Relaxed structures: Zn0.6875Cd0.3125Se/MgSe on CdS0.8125Se0.1875(001)

Each layer is strained to the substrate's lattice, and an alloy is one quasirandom cell.

Bulk Zn0.6875Cd0.3125Se, strained in its (001) plane (5 Cd, 16 Se and 11 Zn atoms), relaxed in r2SCAN+rVV10:
32
Lattice="8.358 0 0 0 8.358 0 0 0 11.2731" pbc="T T T"
Zn 0.014 0.018 0.8
Cd 4.164 0.031 0.795
Zn 0.015 4.153 0.81
Zn 4.166 4.156 0.797
Se 1.973 0 2.243
Se 6.384 0.007 2.216
Se 2.093 4.176 2.177
Se 6.268 4.162 2.151
Zn 2.055 2.097 3.523
Zn 6.304 2.093 3.52
Zn 2.058 6.259 3.526
Zn 6.306 6.258 3.523
Se 4.178 1.984 4.777
Se 4.172 6.371 4.803
Se 0.002 2.104 4.895
Se 0.016 6.257 4.921
Zn 0.019 0.017 6.246
Zn 4.157 0.014 6.24
Zn 0.018 4.167 6.245
Cd 4.143 4.164 6.248
Se 6.266 0.006 7.54
Se 2.089 0.111 7.64
Se 6.38 4.18 7.619
Se 1.961 4.071 7.722
Cd 2.047 6.287 9.145
Zn 2.051 2.081 9.159
Cd 6.312 2.075 9.176
Cd 6.317 6.289 9.161
Se 4.07 2.202 10.571
Se 0.112 2.075 10.702
Se 4.18 6.16 10.674
Se 0.006 6.273 10.804

Bulk MgSe, strained in its (001) plane (MgSe), relaxed in r2SCAN+rVV10:
{"group": "I-4m2", "cell": {"a": 4.179, "c": 5.969}, "sites": [["Mg", "2d", 0, 0.5, 0.75], ["Se", "2b", 0, 0, 0.5]]}

A superlattice of the two layers (6 Cd, 24 Mg, 48 Se and 18 Zn atoms), relaxed in r2SCAN:
96
Lattice="8.358 0 0 0 8.358 0 0 0 34.8165" pbc="T T T"
Cd 4.184 0 0.681
Zn 4.183 4.183 0.717
Zn 8.355 4.182 0.713
Zn 8.354 8.354 0.668
Se 2.087 4.182 2.072
Se 6.271 4.187 2.092
Se 6.39 8.343 2.132
Se 1.968 8.351 2.112
Zn 2.052 2.088 3.423
Zn 6.304 2.086 3.435
Zn 2.053 6.265 3.44
Zn 6.305 6.264 3.478
Se 4.171 1.982 4.701
Se 4.158 6.367 4.746
Se 0.005 2.1 4.82
Se 0.023 6.255 4.866
Zn 0.014 0.018 6.194
Zn 4.148 0.015 6.185
Zn 0.014 4.158 6.196
Cd 4.135 4.155 6.204
Se 6.26 0.002 7.499
Se 2.082 0.108 7.604
Se 6.377 4.175 7.586
Se 1.953 4.065 7.693
Zn 2.042 2.072 9.141
Cd 2.041 6.287 9.127
Cd 6.319 6.289 9.144
Cd 6.313 2.067 9.156
Se 4.065 2.19 10.556
Se 0.109 2.054 10.703
Se 4.176 6.16 10.666
Se 0.005 6.279 10.81
Zn 0.02 0.013 12.125
Cd 4.158 0.028 12.079
Zn 0.016 4.142 12.081
Zn 4.157 4.147 12.064
Se 6.264 4.15 13.413
Se 6.365 0.016 13.531
Se 2.091 4.166 13.458
Se 1.993 0.004 13.579
Zn 6.287 2.116 14.844
Zn 2.074 6.234 14.843
Zn 6.288 6.234 14.802
Zn 2.072 2.118 14.864
Se 4.186 2.1 16.177
Se 8.352 2.115 16.221
Se 8.348 6.24 16.195
Se 4.192 6.255 16.153
Mg 4.185 4.184 17.674
Mg 8.355 4.184 17.714
Mg 4.185 8.351 17.651
Mg 8.356 8.351 17.666
Se 2.104 4.184 19.174
Se 6.258 4.183 19.184
Se 2.096 8.356 19.15
Se 6.266 8.357 19.159
Mg 2.096 2.085 20.655
Mg 6.268 2.085 20.662
Mg 2.096 6.277 20.661
Mg 6.268 6.277 20.667
Se 0.005 2.092 22.149
Se 4.18 2.091 22.155
Se 0.004 6.273 22.153
Se 4.18 6.274 22.159
Mg 0.004 0.004 23.647
Mg 4.181 0.005 23.649
Mg 0.004 4.182 23.648
Mg 4.181 4.182 23.65
Se 2.093 0.004 25.138
Se 6.271 0.004 25.137
Se 2.093 4.183 25.144
Se 6.271 4.183 25.143
Mg 2.096 2.09 26.636
Mg 6.268 2.09 26.636
Mg 2.096 6.276 26.636
Mg 6.268 6.276 26.636
Se 0.003 2.08 28.121
Se 4.182 2.087 28.135
Se 0.003 6.286 28.122
Se 4.182 6.28 28.136
Mg 0.003 0.004 29.639
Mg 4.181 0.005 29.647
Mg 0.003 4.183 29.589
Mg 4.181 4.183 29.622
Se 2.088 0.004 31.148
Se 6.274 0.004 31.144
Se 2.074 4.181 31.091
Se 6.289 4.181 31.087
Mg 2.066 2.119 32.617
Mg 6.295 2.119 32.611
Mg 2.067 6.245 32.615
Mg 6.294 6.245 32.61
Se 4.183 6.147 34.049
Se 8.355 2.102 34.149
Se 4.184 2.216 34.054
Se 8.357 6.256 34.141
